Relaxed surfaces of Ga2Pd5Ge (Pbam)

Miller indices refer to the conventional cell with roughly a = 5.5 Å, b = 10.4 Å, c = 4.0 Å. A slab's termination, or an adsorbate's site, needn't be the most stable one. Unless it was free, the lattice is the bulk crystal's, which may come from another functional.

A (201) slab with H added as an adsorbate (16 Ga, 8 Ge, 1 H and 40 Pd atoms), relaxed in r2SCAN with the first 32 atoms held:
65
Lattice="9.8269 0 0 0 10.4927 0 0 0 22.3681" pbc="T T F"
Ga 6.759 1.812 5.856
Ga 1.846 3.435 5.856
Pd 9.287 2.339 6.058
Pd 4.373 2.907 6.058
Ge 4.805 5.329 6.239
Ge 9.718 10.41 6.239
Pd 2.128 0.928 6.303
Pd 7.042 4.319 6.303
Pd 4.995 0.14 6.762
Pd 0.081 5.106 6.762
Pd 2.684 6.441 6.921
Ga 7.794 6.755 6.939
Ga 2.881 8.984 6.939
Pd 7.597 9.298 6.921
Pd 5.211 7.667 6.961
Pd 0.297 8.072 6.961
Ga 3.577 1.683 8.203
Ga 8.491 3.563 8.203
Pd 6.066 2.44 8.333
Pd 1.152 2.806 8.333
Pd 8.786 0.966 8.461
Pd 3.872 4.281 8.461
Ge 6.471 0.002 8.787
Ge 1.558 5.245 8.787
Pd 1.656 0.043 8.944
Pd 6.569 5.203 8.944
Pd 9.146 6.391 9.161
Ga 4.376 6.775 9.219
Ga 9.289 8.964 9.219
Pd 4.233 9.348 9.161
Pd 1.82 7.698 9.322
Pd 6.733 8.041 9.322
Ga 0.256 1.529 10.639
Pd 2.799 2.441 10.561
Pd 7.715 2.8 10.552
Ga 5.166 3.725 10.641
Pd 5.296 1.137 10.716
Pd 0.393 4.099 10.696
Pd 2.973 5.288 10.921
Pd 7.881 10.458 10.948
Ge 7.988 5.248 11.079
Ge 3.069 10.489 11.099
Pd 5.673 6.219 11.43
Pd 0.746 9.532 11.405
Pd 8.376 7.695 11.522
Pd 3.48 8.056 11.516
Ga 5.941 8.821 11.607
Ga 1.043 6.934 11.661
Ga 6.702 1.545 12.872
Pd 9.271 2.419 12.896
Pd 4.344 2.872 12.902
Ga 1.779 3.72 12.901
Pd 1.957 1.143 12.989
Pd 6.887 4.09 12.98
Pd 9.5 5.36 13.098
Pd 4.588 10.375 13.165
Ge 9.582 0.078 13.627
Pd 2.51 6.194 13.556
Pd 7.33 9.512 13.599
Ge 4.756 5.201 13.677
Pd 0.17 8.145 13.803
Ga 7.646 6.936 13.936
Pd 5.134 7.653 13.85
Ga 2.659 8.727 13.908
H 5.653 9.38 14.383

A (201) slab with H added as an adsorbate (16 Ga, 8 Ge, 1 H and 40 Pd atoms), relaxed in r2SCAN with the first 32 atoms held:
65
Lattice="9.8269 0 0 0 10.4927 0 0 0 22.3681" pbc="T T F"
Ga 6.759 1.812 5.856
Ga 1.846 3.435 5.856
Pd 9.287 2.339 6.058
Pd 4.373 2.907 6.058
Ge 4.805 5.329 6.239
Ge 9.718 10.41 6.239
Pd 2.128 0.928 6.303
Pd 7.042 4.319 6.303
Pd 4.995 0.14 6.762
Pd 0.081 5.106 6.762
Pd 2.684 6.441 6.921
Ga 7.794 6.755 6.939
Ga 2.881 8.984 6.939
Pd 7.597 9.298 6.921
Pd 5.211 7.667 6.961
Pd 0.297 8.072 6.961
Ga 3.577 1.683 8.203
Ga 8.491 3.563 8.203
Pd 6.066 2.44 8.333
Pd 1.152 2.806 8.333
Pd 8.786 0.966 8.461
Pd 3.872 4.281 8.461
Ge 6.471 0.002 8.787
Ge 1.558 5.245 8.787
Pd 1.656 0.043 8.944
Pd 6.569 5.203 8.944
Pd 9.146 6.391 9.161
Ga 4.376 6.775 9.219
Ga 9.289 8.964 9.219
Pd 4.233 9.348 9.161
Pd 1.82 7.698 9.322
Pd 6.733 8.041 9.322
Pd 2.815 2.463 10.54
Pd 7.724 2.793 10.56
Ga 5.171 3.714 10.633
Pd 5.312 1.143 10.703
Ga 0.246 1.545 10.678
Pd 0.397 4.122 10.708
Pd 2.975 5.301 10.925
Pd 7.887 10.445 10.93
Ge 7.979 5.237 11.087
Ge 3.071 10.49 11.069
Pd 5.686 6.179 11.424
Pd 0.757 9.527 11.394
Pd 3.493 8.053 11.535
Pd 8.389 7.66 11.553
Ga 1.051 6.925 11.671
Ga 5.974 8.793 11.676
Pd 1.947 1.213 12.921
Ga 6.664 1.52 12.928
Pd 4.368 2.836 12.889
Ga 1.782 3.757 12.921
Pd 9.271 2.476 13.015
Pd 6.9 4.074 13.077
Pd 4.539 10.363 13.098
Pd 9.42 5.408 13.169
Ge 9.652 0.108 13.617
Ge 4.724 5.168 13.641
Pd 2.494 6.186 13.573
Pd 7.412 9.591 13.569
Pd 5.162 7.594 13.814
Pd 0.258 8.185 13.804
H 8.548 3.964 13.89
Ga 2.776 8.701 13.999
Ga 7.683 7.095 14.053

A (201) slab with H added as an adsorbate (16 Ga, 8 Ge, 1 H and 40 Pd atoms), relaxed in r2SCAN with the first 32 atoms held:
65
Lattice="9.8269 0 0 0 10.4927 0 0 0 22.3681" pbc="T T F"
Ga 6.759 1.812 5.856
Ga 1.846 3.435 5.856
Pd 9.287 2.339 6.058
Pd 4.373 2.907 6.058
Ge 4.805 5.329 6.239
Ge 9.718 10.41 6.239
Pd 2.128 0.928 6.303
Pd 7.042 4.319 6.303
Pd 4.995 0.14 6.762
Pd 0.081 5.106 6.762
Pd 2.684 6.441 6.921
Ga 7.794 6.755 6.939
Ga 2.881 8.984 6.939
Pd 7.597 9.298 6.921
Pd 5.211 7.667 6.961
Pd 0.297 8.072 6.961
Ga 3.577 1.683 8.203
Ga 8.491 3.563 8.203
Pd 6.066 2.44 8.333
Pd 1.152 2.806 8.333
Pd 8.786 0.966 8.461
Pd 3.872 4.281 8.461
Ge 6.471 0.002 8.787
Ge 1.558 5.245 8.787
Pd 1.656 0.043 8.944
Pd 6.569 5.203 8.944
Pd 9.146 6.391 9.161
Ga 4.376 6.775 9.219
Ga 9.289 8.964 9.219
Pd 4.233 9.348 9.161
Pd 1.82 7.698 9.322
Pd 6.733 8.041 9.322
Pd 2.821 2.473 10.543
Pd 7.727 2.79 10.539
Ga 0.258 1.538 10.642
Pd 5.31 1.142 10.714
Ga 5.173 3.722 10.654
Pd 0.395 4.108 10.705
Pd 2.965 5.318 10.913
Pd 7.881 10.441 10.924
Ge 3.069 0.011 11.079
Ge 7.988 5.256 11.079
Pd 5.67 6.218 11.399
Pd 0.75 9.539 11.388
Pd 8.419 7.691 11.566
Pd 3.45 8.078 11.568
Ga 1.075 6.952 11.694
Ga 5.963 8.804 11.666
Pd 1.933 1.215 12.921
Ga 6.656 1.517 12.933
Pd 9.246 2.467 12.902
Pd 4.325 2.849 12.912
Ga 1.756 3.743 12.905
Pd 6.856 4.049 12.929
Pd 9.461 5.409 13.102
Pd 4.541 10.368 13.109
Ge 9.625 0.118 13.569
Pd 2.533 6.133 13.582
Pd 7.402 9.588 13.564
Ge 4.773 5.176 13.659
Pd 5.198 7.589 13.821
Pd 0.268 8.192 13.865
Ga 7.719 7.091 14.043
Ga 2.878 8.675 14.069
H 1.399 8.453 15.099

A (201) slab with S added as an adsorbate (16 Ga, 8 Ge, 40 Pd and 1 S atoms), relaxed in r2SCAN with the first 32 atoms held:
65
Lattice="9.8269 0 0 0 10.4927 0 0 0 22.3681" pbc="T T F"
Ga 6.759 1.812 5.856
Ga 1.846 3.435 5.856
Pd 9.287 2.339 6.058
Pd 4.373 2.907 6.058
Ge 4.805 5.329 6.239
Ge 9.718 10.41 6.239
Pd 2.128 0.928 6.303
Pd 7.042 4.319 6.303
Pd 4.995 0.14 6.762
Pd 0.081 5.106 6.762
Pd 2.684 6.441 6.921
Ga 7.794 6.755 6.939
Ga 2.881 8.984 6.939
Pd 7.597 9.298 6.921
Pd 5.211 7.667 6.961
Pd 0.297 8.072 6.961
Ga 3.577 1.683 8.203
Ga 8.491 3.563 8.203
Pd 6.066 2.44 8.333
Pd 1.152 2.806 8.333
Pd 8.786 0.966 8.461
Pd 3.872 4.281 8.461
Ge 6.471 0.002 8.787
Ge 1.558 5.245 8.787
Pd 1.656 0.043 8.944
Pd 6.569 5.203 8.944
Pd 9.146 6.391 9.161
Ga 4.376 6.775 9.219
Ga 9.289 8.964 9.219
Pd 4.233 9.348 9.161
Pd 1.82 7.698 9.322
Pd 6.733 8.041 9.322
Ga 0.254 1.536 10.621
Pd 2.809 2.447 10.559
Pd 7.697 2.824 10.57
Ga 5.167 3.726 10.626
Pd 5.32 1.145 10.705
Pd 0.403 4.091 10.686
Pd 2.98 5.29 10.925
Pd 7.895 10.459 11.007
Ge 3.077 0.004 11.067
Ge 7.984 5.25 11.08
Pd 5.66 6.222 11.412
Pd 0.753 9.501 11.363
Pd 3.466 8.059 11.529
Ga 1.021 6.933 11.626
Pd 8.307 7.644 11.616
Ga 5.947 8.809 11.669
Ga 6.69 1.578 12.892
Pd 9.254 2.434 12.879
Pd 4.379 2.859 12.893
Ga 1.815 3.702 12.921
Pd 1.928 1.158 12.95
Pd 6.929 4.176 13.046
Pd 9.591 5.296 13.081
Pd 4.522 10.415 13.094
Ge 9.536 0.065 13.445
Pd 2.475 6.178 13.538
Ge 4.733 5.2 13.618
Pd 7.318 9.581 13.64
Pd 4.993 7.662 13.836
Pd 0.243 8.15 13.769
Ga 2.701 8.726 13.962
Ga 7.866 6.595 14.185
S 6.743 8.071 15.425

A (201) slab with S added as an adsorbate (16 Ga, 8 Ge, 40 Pd and 1 S atoms), relaxed in r2SCAN with the first 32 atoms held:
65
Lattice="9.8269 0 0 0 10.4927 0 0 0 22.3681" pbc="T T F"
Ga 6.759 1.812 5.856
Ga 1.846 3.435 5.856
Pd 9.287 2.339 6.058
Pd 4.373 2.907 6.058
Ge 4.805 5.329 6.239
Ge 9.718 10.41 6.239
Pd 2.128 0.928 6.303
Pd 7.042 4.319 6.303
Pd 4.995 0.14 6.762
Pd 0.081 5.106 6.762
Pd 2.684 6.441 6.921
Ga 7.794 6.755 6.939
Ga 2.881 8.984 6.939
Pd 7.597 9.298 6.921
Pd 5.211 7.667 6.961
Pd 0.297 8.072 6.961
Ga 3.577 1.683 8.203
Ga 8.491 3.563 8.203
Pd 6.066 2.44 8.333
Pd 1.152 2.806 8.333
Pd 8.786 0.966 8.461
Pd 3.872 4.281 8.461
Ge 6.471 0.002 8.787
Ge 1.558 5.245 8.787
Pd 1.656 0.043 8.944
Pd 6.569 5.203 8.944
Pd 9.146 6.391 9.161
Ga 4.376 6.775 9.219
Ga 9.289 8.964 9.219
Pd 4.233 9.348 9.161
Pd 1.82 7.698 9.322
Pd 6.733 8.041 9.322
Ga 0.243 1.516 10.62
Pd 2.797 2.441 10.554
Pd 7.669 2.823 10.593
Ga 5.168 3.73 10.623
Pd 5.291 1.151 10.683
Pd 0.385 4.09 10.679
Pd 2.977 5.282 10.919
Pd 7.876 10.443 10.909
Ge 7.989 5.228 11.138
Ge 3.065 10.48 11.071
Pd 5.683 6.179 11.443
Pd 0.738 9.508 11.399
Pd 3.476 8.053 11.514
Pd 8.338 7.621 11.618
Ga 1.049 6.933 11.658
Ga 5.979 8.796 11.675
Ga 6.669 1.529 12.891
Pd 9.286 2.288 12.876
Pd 4.381 2.897 12.87
Ga 1.832 3.678 12.866
Pd 2.013 1.142 12.989
Pd 6.993 4.04 13.138
Pd 9.644 5.234 13.117
Pd 4.57 10.394 13.083
Pd 2.56 6.182 13.54
Pd 7.436 9.622 13.573
Ge 4.828 5.203 13.7
Ge 9.734 10.486 13.669
Pd 5.093 7.662 13.791
Pd 0.255 8.083 13.82
Ga 2.745 8.743 13.97
Ga 7.54 7.225 14.279
S 8.186 5.215 14.998

A (201) slab (16 Ga, 8 Ge and 40 Pd atoms), relaxed in r2SCAN with the first 32 atoms held:
64
Lattice="9.8269 0 0 0 10.4927 0 0 0 22.3681" pbc="T T F"
Ga 6.759 1.812 5.856
Ga 1.846 3.435 5.856
Pd 9.287 2.339 6.058
Pd 4.373 2.907 6.058
Ge 4.805 5.329 6.239
Ge 9.718 10.41 6.239
Pd 2.128 0.928 6.303
Pd 7.042 4.319 6.303
Pd 4.995 0.14 6.762
Pd 0.081 5.106 6.762
Pd 2.684 6.441 6.921
Ga 7.794 6.755 6.939
Ga 2.881 8.984 6.939
Pd 7.597 9.298 6.921
Pd 5.211 7.667 6.961
Pd 0.297 8.072 6.961
Ga 3.577 1.683 8.203
Ga 8.491 3.563 8.203
Pd 6.066 2.44 8.333
Pd 1.152 2.806 8.333
Pd 8.786 0.966 8.461
Pd 3.872 4.281 8.461
Ge 6.471 0.002 8.787
Ge 1.558 5.245 8.787
Pd 1.656 0.043 8.944
Pd 6.569 5.203 8.944
Pd 9.146 6.391 9.161
Ga 4.376 6.775 9.219
Ga 9.289 8.964 9.219
Pd 4.233 9.348 9.161
Pd 1.82 7.698 9.322
Pd 6.733 8.041 9.322
Pd 2.817 2.458 10.548
Pd 7.729 2.795 10.547
Ga 0.257 1.531 10.646
Pd 5.312 1.145 10.705
Ga 5.171 3.718 10.653
Pd 0.4 4.105 10.708
Pd 2.972 5.296 10.923
Pd 7.887 10.45 10.924
Ge 3.075 -0.001 11.079
Ge 7.986 5.252 11.081
Pd 5.669 6.209 11.404
Pd 0.759 9.534 11.406
Pd 8.395 7.69 11.535
Pd 3.479 8.055 11.54
Ga 1.052 6.935 11.664
Ga 5.965 8.807 11.659
Pd 1.957 1.193 12.948
Ga 6.67 1.51 12.922
Pd 9.263 2.433 12.905
Pd 4.337 2.819 12.914
Ga 1.76 3.742 12.923
Pd 6.863 4.05 12.944
Pd 9.459 5.394 13.106
Pd 4.553 10.353 13.107
Ge 9.646 0.096 13.629
Ge 4.734 5.156 13.626
Pd 2.503 6.181 13.562
Pd 7.41 9.573 13.557
Pd 5.174 7.579 13.807
Pd 0.264 8.165 13.809
Ga 7.708 7.073 14.02
Ga 2.789 8.685 14.018
